Relaxed structures from a DFT study of the aqueous cleavage of the Si-Ge bond of SiH(GeH3)(SiH3)-GeH3 (a cluster model of SiGe) by HF; 3 further explicit waters

They can include metastable forms and fragments. Learned potentials proposed many of the starting structures.

The reactants' complex (1 F, 2 Ge, 17 H, 3 O and 2 Si atoms, singlet), relaxed in B3LYP-D4 in a continuum of water:
25
pbc="F F F"
Si -0.825 0.238 -3.473
Si -0.516 0.016 -1.161
Ge -1.856 1.626 -0.001
Ge -1.117 -2.191 -0.458
F 3.346 0.769 0.882
O 2.167 -1.715 1.425
O 1.495 1.944 1.903
O 0.214 -0.254 2.72
H -0.006 -0.75 -4.226
H -2.256 0.007 -3.805
H -0.453 1.602 -3.938
H 0.915 0.254 -0.83
H -3.173 1.889 -0.761
H -2.213 1.129 1.415
H -1.102 2.968 0.138
H 0.04 -3.183 -0.707
H -2.354 -2.689 -1.235
H -1.456 -2.216 1.047
H 2.571 1.302 1.285
H 1.889 -2.171 0.616
H 2.664 -0.931 1.116
H 0.971 2.441 1.254
H 0.908 1.196 2.215
H 0.811 -0.885 2.248
H -0.663 -0.393 2.33

The products' complex (1 F, 2 Ge, 17 H, 3 O and 2 Si atoms, singlet), relaxed in B3LYP-D4 in a continuum of water:
25
pbc="F F F"
Si -2.879 -2.054 -0.073
Si -0.83 -0.951 -0.376
Ge -0.976 1.279 -1.228
Ge 3.071 -0.66 -1.931
F -0.081 -1.798 -1.607
O -1.912 0.219 1.679
O 2.29 1.151 1.21
O 0.19 1.342 2.985
H -2.904 -2.803 1.212
H -3.117 -3.029 -1.174
H -4.001 -1.081 -0.075
H 0.135 -1.124 0.732
H -0.618 1.322 -2.731
H -2.412 1.822 -1.068
H -0.027 2.244 -0.486
H 2.093 0.526 -1.923
H 4.511 -0.132 -2.075
H 2.945 -1.435 -0.608
H 0.08 2.286 3.173
H 0.957 1.293 2.363
H -2.563 0.911 1.485
H 1.918 1.364 0.338
H -1.178 0.678 2.163
H 2.749 -1.591 -3.112
H 2.558 0.221 1.128

An intermediate (1 F, 2 Ge, 17 H, 3 O and 2 Si atoms, singlet), relaxed in B3LYP-D4 in a continuum of water:
25
pbc="F F F"
Si -0.496 -1.263 -1.758
Si 0.778 0.666 -1.391
Ge 2.913 -0.734 -1.581
Ge 1.366 1.286 0.843
F -0.743 1.768 -1.366
O -2.869 1.381 0.044
O -2.119 0.655 2.274
O -0.967 -1.612 2.032
H -0.32 -1.718 -3.168
H -0.013 -2.371 -0.888
H -1.964 -1.128 -1.53
H 1.257 1.489 -2.536
H 3.055 -1.579 -2.896
H 4.238 0.106 -1.597
H 3.216 -1.804 -0.477
H 1.542 0.024 1.724
H 0.358 2.209 1.576
H 2.733 2.014 0.876
H -0.968 -2.125 2.857
H -3.369 0.67 -0.388
H -2.059 1.526 -0.524
H -2.451 0.962 1.284
H -1.451 1.301 2.569
H -0.027 -1.469 1.825
H -1.642 -0.256 2.197

An intermediate (1 F, 2 Ge, 17 H, 3 O and 2 Si atoms, singlet), relaxed in B3LYP-D4 in a continuum of water:
25
pbc="F F F"
Si -3.652 -0.646 -0.315
Si -1.445 -1.437 -0.473
Ge -0.105 -1.173 1.497
Ge -0.559 2.134 -0.77
F -1.576 -3.098 -0.582
O 2.492 1.2 -0.718
O 2.406 -1.253 -1.549
O 3.087 1.118 1.801
H -4.031 0.141 -1.517
H -3.809 0.205 0.891
H -4.603 -1.789 -0.195
H -0.752 -1.099 -1.739
H 0.06 0.288 1.951
H 1.303 -1.773 1.277
H -0.766 -1.965 2.647
H -1.259 3.006 0.361
H -1.456 2.656 -1.977
H -1.456 0.825 -0.488
H 1.69 -1.351 -2.198
H 2.456 0.232 -1.046
H 1.51 1.573 -0.774
H 3.308 1.991 2.162
H 2.135 -1.81 -0.799
H 2.285 0.845 2.279
H 2.736 1.18 0.275
